Relaxed structures: F-43m BeSe(110) on Ia-3 Y2O3(110)

4 cells of BeSe(110) on 1 of Y2O3(110), with [1-11] along [1-1-1]; the film is strained by +2.7% and +2.7% in the plane and −0.9% along its normal. The learned potential PET-MAD placed the film on the substrate, for up to three pairs of terminations. DFT then relaxed up to 6 Å on each side of the interface, with the rest of the substrate held and the rest of the film rigid, and the same atoms of each slab alone.

The interface (40 Be, 60 O, 40 Se and 40 Y atoms), relaxed in r2SCAN+rVV10:
180
Lattice="9.167 0 0 -3.0557 8.6428 0 0 0 50.4" pbc="T T F"
O 0.858 4.26 7.64
O 3.828 2.338 7.703
Y 4.315 0.217 7.829
O 6.652 5.924 7.858
O 2.449 6.985 7.901
Y 1.542 2.227 8.008
Y 4.61 6.529 8.035
O 2.268 0.02 8.247
O -0.659 1.963 8.21
Y -1.24 4.171 8.182
Y 1.724 5.346 9.349
O 5.252 0.819 9.648
O 4.039 5.229 9.626
O 5.252 7.834 9.584
Y 4.409 2.998 9.739
Y -1.715 7.266 9.659
O 2.087 3.108 9.925
O 6.603 3.384 9.881
O -0.465 5.402 9.882
Y 7.477 1.26 9.986
O -0.732 8.544 11.296
O 2.057 6.441 11.37
Y 4.379 6.633 11.416
Y 4.58 0.002 11.649
O -0.462 2.312 11.562
Y -1.515 4.332 11.634
O 6.586 6.342 11.697
Y 1.736 2.026 11.866
O 4.054 2.213 11.866
O 6.852 0.077 11.958
O 6.584 3.242 13.335
O 4.05 5.587 13.343
Y -1.329 7.422 13.256
O -0.473 5.26 13.416
Y 7.838 1.361 13.499
Y 1.726 5.683 13.499
O 2.061 3.468 13.581
O 0.862 0.806 13.663
Y 4.385 3.381 13.742
O 0.861 7.841 13.654
Y 7.441 4.462 15.127
O -2.329 6.713 15.132
O 3.917 8.638 15.051
O 3.783 1.839 15.289
Y 1.528 2.161 15.37
Y 4.583 6.482 15.37
O -0.727 2.482 15.451
O 2.329 6.251 15.608
Y 1.726 8.502 15.613
O 5.25 4.326 15.689
Y 7.838 0.94 16.998
O 2.194 3.515 17.077
O -0.862 5.123 17.086
O 0.994 0.853 17.159
Y 4.385 2.96 17.241
Y -1.726 7.282 17.241
O 0.473 7.704 17.324
O 5.638 1.08 17.405
O 5.117 7.377 17.397
Y 1.329 5.542 17.485
O 5.385 4.231 18.793
O 8.173 2.119 18.875
Y 1.329 2.301 18.869
O 2.583 6.624 19.031
Y 4.583 0 19.112
Y -1.528 4.321 19.112
O 3.529 2.018 19.194
O 0.727 4.412 19.432
Y 4.782 6.342 19.356
O -2.061 6.524 19.35
O 1.006 1.265 20.831
Y 4.773 3.1 20.79
O 0.455 7.575 20.828
O 5.627 0.936 20.933
Y 7.83 1.345 20.959
Y 1.716 5.684 20.977
O 5.115 7.788 21.043
O 7.003 3.523 21.115
O 3.899 5.146 21.107
Y -1.75 7.709 21.212
Y 4.325 0.146 22.635
O 3.712 2.318 22.615
O 0.827 4.307 22.571
O 6.805 6.192 22.82
Y 1.509 2.136 22.891
Y 4.515 6.468 22.855
O 2.283 6.859 22.912
O 8.488 1.717 23.085
Y -1.394 4.171 23.078
O -0.92 8.585 23.202
O 6.382 2.993 24.098
O 3.805 4.928 24.065
Y 1.72 5.259 24.428
Y 4.362 3.031 24.748
Y -1.786 7.265 24.695
O 5.083 0.748 24.782
Y 7.296 1.177 24.804
O 2.041 3.068 24.947
O 5.186 7.693 24.889
O -0.575 5.436 25.015
Be 4.678 0.218 26.165
Be 4.797 6.998 26.274
Be 1.707 2.565 26.357
Be -1.093 4.856 26.39
Se 5.768 4.968 26.54
Se 2.502 0.441 26.553
Se -0.469 2.708 26.645
Se 2.569 6.938 26.58
Se 5.636 1.626 28.133
Se 2.64 3.754 28.203
Se 5.628 8.108 28.234
Be 4.948 3.815 28.287
Se -0.423 5.935 28.298
Be 7.902 1.593 28.37
Be 1.838 5.887 28.363
Be -1.256 8.055 28.369
Be 4.892 0.537 30.028
Se 2.614 0.542 30.096
Se -0.441 2.702 30.11
Be 1.853 2.682 30.054
Be -1.222 4.837 30.082
Se 5.67 4.863 30.101
Se 2.618 7.028 30.101
Be 4.888 7.007 30.061
Se 5.665 1.616 31.873
Be 7.947 1.603 31.873
Se 2.609 3.776 31.873
Be 4.892 3.764 31.873
Se -0.447 5.937 31.873
Be 1.836 5.924 31.873
Be -1.22 8.085 31.873
Se 5.664 8.098 31.873
Se 2.609 0.535 33.679
Be 4.892 0.522 33.679
Se -0.447 2.696 33.679
Be 1.836 2.683 33.679
Be -1.22 4.844 33.679
Se 5.665 4.857 33.679
Se 2.609 7.017 33.679
Be 4.892 7.005 33.679
Se 5.665 1.616 35.485
Be 7.947 1.603 35.485
Se 2.609 3.776 35.485
Be 4.892 3.764 35.485
Se -0.447 5.937 35.485
Be 1.836 5.924 35.485
Be -1.22 8.085 35.485
Se 5.664 8.098 35.485
Se 2.609 0.535 37.291
Be 4.892 0.522 37.291
Se -0.447 2.696 37.291
Be 1.836 2.683 37.291
Be -1.22 4.844 37.291
Se 5.665 4.857 37.291
Se 2.609 7.017 37.291
Be 4.892 7.005 37.291
Se 5.658 1.608 39.091
Be 7.944 1.6 39.074
Se 2.603 3.769 39.091
Be 4.889 3.761 39.074
Se -0.453 5.93 39.091
Be 1.833 5.922 39.074
Be -1.223 8.082 39.074
Se 5.658 8.09 39.091
Se 2.611 0.54 40.893
Be 4.893 0.526 40.937
Se -0.445 2.701 40.893
Be 1.837 2.687 40.937
Be -1.219 4.848 40.937
Se 5.667 4.862 40.893
Se 2.611 7.023 40.893
Be 4.893 7.008 40.937
Be 7.731 1.298 42.236
Be 4.675 3.458 42.236
Be 1.619 5.619 42.236
Be -1.436 7.78 42.236
Se 5.629 1.568 42.763
Se 2.574 3.728 42.763
Se -0.482 5.889 42.763
Se 5.629 8.05 42.763

The strained slab of F-43m BeSe(110) alone (40 Be and 40 Se atoms), relaxed in r2SCAN+rVV10:
80
Lattice="9.167 0 0 -3.0557 8.6428 0 0 0 30.24" pbc="T T F"
Se 2.594 0.502 6.938
Se -0.462 2.663 6.938
Se 5.65 4.823 6.938
Se 2.595 6.985 6.939
Be 4.695 0.231 7.464
Be 1.64 2.393 7.465
Be -1.415 4.554 7.467
Be 4.696 6.715 7.466
Se 5.688 1.636 8.808
Be 7.97 1.622 8.765
Se 2.632 3.796 8.808
Be 4.914 3.783 8.765
Be 1.858 5.944 8.765
Se -0.425 5.957 8.81
Be -1.198 8.105 8.766
Se 5.687 8.117 8.808
Se 2.624 0.544 10.613
Be 4.91 0.535 10.629
Se -0.432 2.703 10.612
Be 1.854 2.696 10.628
Be -1.202 4.855 10.629
Se 5.679 4.864 10.612
Se 2.624 7.025 10.612
Be 4.91 7.017 10.628
Se 5.686 1.631 12.412
Be 7.968 1.619 12.412
Se 2.63 3.792 12.412
Be 4.913 3.779 12.412
Be 1.857 5.94 12.412
Se -0.426 5.953 12.412
Be -1.199 8.101 12.412
Se 5.686 8.113 12.412
Be 4.913 0.538 14.218
Se 2.63 0.551 14.218
Se -0.426 2.712 14.218
Be 1.857 2.699 14.218
Be -1.198 4.86 14.218
Se 5.686 4.872 14.218
Se 2.63 7.033 14.218
Be 4.913 7.02 14.218
Se 5.686 1.631 16.024
Be 7.968 1.619 16.024
Se 2.63 3.792 16.024
Be 4.913 3.779 16.024
Be 1.857 5.94 16.024
Se -0.426 5.953 16.024
Be -1.199 8.101 16.024
Se 5.686 8.113 16.024
Be 4.913 0.538 17.83
Se 2.63 0.551 17.83
Se -0.426 2.712 17.83
Be 1.857 2.699 17.83
Be -1.198 4.86 17.83
Se 5.686 4.872 17.83
Se 2.63 7.033 17.83
Be 4.913 7.02 17.83
Se 5.679 1.624 19.63
Be 7.966 1.616 19.613
Se 2.624 3.785 19.63
Be 4.91 3.777 19.613
Se -0.432 5.945 19.63
Be 1.854 5.937 19.613
Be -1.201 8.098 19.613
Se 5.679 8.106 19.63
Se 2.632 0.556 21.432
Se -0.423 2.717 21.432
Se 5.688 4.878 21.432
Se 2.632 7.038 21.432
Be 4.914 0.542 21.476
Be 1.858 2.703 21.476
Be -1.198 4.863 21.476
Be 4.914 7.024 21.476
Be 7.752 1.313 22.776
Be 4.696 3.474 22.776
Be 1.641 5.635 22.776
Be -1.415 7.795 22.776
Se 5.651 1.583 23.302
Se 2.595 3.744 23.302
Se -0.461 5.905 23.302
Se 5.651 8.065 23.302

The interface (40 Be, 60 O, 40 Se and 40 Y atoms), relaxed in r2SCAN+rVV10:
180
Lattice="9.167 0 0 -3.0557 8.6428 0 0 0 50.4" pbc="T T F"
O 5.155 0.825 7.628
O 5.423 8.007 7.641
Y 1.737 5.123 7.675
O 3.927 5.138 7.715
O -0.431 5.522 7.837
Y 4.38 2.929 7.875
Y -1.753 7.263 7.889
Y 7.308 1.183 8.048
O 2.05 3.072 7.961
O 6.492 3.27 8.023
Y 4.395 6.605 9.253
O -0.757 8.548 9.253
O 2.039 6.404 9.384
O -0.489 2.272 9.538
Y -1.496 4.283 9.504
Y 1.501 8.625 9.571
O 6.604 6.33 9.66
O 6.793 0.095 9.907
Y 1.686 2.013 9.856
O 4.019 2.173 9.899
O 6.594 3.25 11.318
O 4.067 5.609 11.297
Y -1.328 7.403 11.27
O -0.473 5.261 11.401
Y 7.82 1.367 11.481
Y 1.728 5.679 11.5
O 2.052 3.471 11.567
O 0.835 7.836 11.642
O 0.85 0.788 11.656
Y 4.398 3.394 11.721
O 3.917 8.638 13.03
Y 7.441 4.462 13.106
O -2.329 6.713 13.112
O 3.783 1.839 13.268
Y 1.528 2.161 13.35
Y 4.583 6.482 13.35
O -0.727 2.482 13.431
O 2.329 6.251 13.587
Y 1.726 8.502 13.593
O 5.25 4.326 13.669
Y 7.838 0.94 14.978
O 0.994 0.853 15.138
O 2.194 3.515 15.057
O -0.862 5.123 15.065
Y 4.385 2.96 15.221
Y -1.726 7.282 15.221
O 0.473 7.704 15.303
O 5.638 1.08 15.385
O 5.117 7.377 15.376
Y 1.329 5.542 15.464
Y 1.329 2.301 16.849
O 5.385 4.231 16.773
O 8.173 2.119 16.854
O 2.583 6.624 17.011
Y 4.583 0 17.092
Y -1.528 4.321 17.092
O 3.529 2.018 17.173
Y 4.782 6.342 17.335
O -2.061 6.524 17.33
O 0.727 4.412 17.411
Y 4.782 3.101 18.72
O 0.994 1.265 18.808
O 0.473 7.563 18.799
O 5.638 0.939 18.881
Y 7.838 1.361 18.963
Y 1.726 5.683 18.963
O 5.117 7.789 19.046
O 6.973 3.52 19.119
O 3.917 5.128 19.127
Y -1.726 7.703 19.206
O 0.835 4.299 20.5
Y 4.393 0.139 20.603
O 3.792 2.389 20.611
O 6.836 6.167 20.768
Y 4.589 6.49 20.833
Y 1.526 2.141 20.85
O 2.345 6.804 20.866
O 8.412 1.908 21.087
Y -1.333 4.182 21.072
O -0.872 8.623 21.116
Y 1.751 5.26 22.421
O 5.277 0.853 22.578
O 4.106 5.161 22.592
O 5.252 7.817 22.641
Y 4.387 2.961 22.731
Y -1.717 7.315 22.737
O 2.137 3.068 22.845
O 6.593 3.436 22.855
O -0.483 5.441 22.874
Y 7.482 1.248 23.03
O 2.371 0.125 23.945
O 2.183 6.663 23.944
O -0.313 2.519 24.203
Y 4.318 6.614 24.311
Y -1.455 4.315 24.491
Y 1.463 8.566 24.491
Y 1.713 1.969 24.72
O 3.976 2.165 24.914
O 6.546 6.244 24.914
O 6.773 0.061 24.97
Be 7.213 0.568 26.342
Be 4.298 2.696 26.306
Be -2.177 6.847 26.277
Se 3.308 4.759 26.474
Se 0.176 6.78 26.514
Se 0.259 0.338 26.61
Se 6.47 2.695 26.589
Be 1.251 5.025 27.056
Se 3.334 1.462 28.192
Se 3.277 7.969 28.227
Be 1.069 1.394 28.34
Se 0.262 3.585 28.319
Be 4.078 5.842 28.333
Se 6.33 5.807 28.276
Be 1.003 7.951 28.313
Be 7.107 3.705 28.383
Se 0.238 0.38 30.13
Be 7.11 0.387 30.067
Be 4.074 2.542 30.063
Se 6.353 2.539 30.121
Be 1.038 4.733 30.136
Se 3.302 4.702 30.1
Be -2.057 6.885 30.084
Se 0.233 6.866 30.109
Be 1.015 1.478 31.896
Se 3.298 1.466 31.895
Se 0.242 3.626 31.895
Be 7.127 3.639 31.896
Be 4.071 5.8 31.896
Se 6.354 5.787 31.895
Se 3.298 7.948 31.895
Be 1.015 7.96 31.896
Se 0.242 0.385 33.702
Be 7.127 0.398 33.702
Se 6.354 2.546 33.702
Be 4.071 2.559 33.702
Be 1.015 4.719 33.702
Se 3.298 4.707 33.702
Be -2.04 6.88 33.702
Se 0.242 6.867 33.702
Be 1.015 1.478 35.508
Se 3.298 1.466 35.507
Se 0.242 3.626 35.507
Be 7.127 3.639 35.508
Be 4.071 5.8 35.508
Se 6.354 5.787 35.507
Se 3.298 7.948 35.507
Be 1.015 7.96 35.508
Se 0.242 0.385 37.313
Be 7.127 0.398 37.314
Se 6.354 2.546 37.313
Be 4.071 2.559 37.314
Be 1.015 4.719 37.314
Se 3.298 4.707 37.313
Be -2.04 6.88 37.314
Se 0.242 6.867 37.313
Be 1.017 1.482 39.096
Se 3.303 1.474 39.113
Se 0.247 3.634 39.113
Be 7.128 3.643 39.096
Be 4.072 5.803 39.096
Se 6.359 5.795 39.113
Be 1.017 7.964 39.096
Se 3.303 7.956 39.113
Se 0.238 0.381 40.916
Se 6.349 2.542 40.916
Se 3.294 4.703 40.916
Se 0.238 6.863 40.916
Be 7.123 0.396 40.959
Be 4.068 2.557 40.959
Be 1.012 4.717 40.959
Be -2.044 6.878 40.959
Be 1.231 1.784 42.259
Be 7.342 3.945 42.259
Be 4.287 6.106 42.259
Be 1.231 8.266 42.259
Se 3.332 1.515 42.786
Se 0.276 3.675 42.786
Se 6.387 5.836 42.786
Se 3.332 7.997 42.786
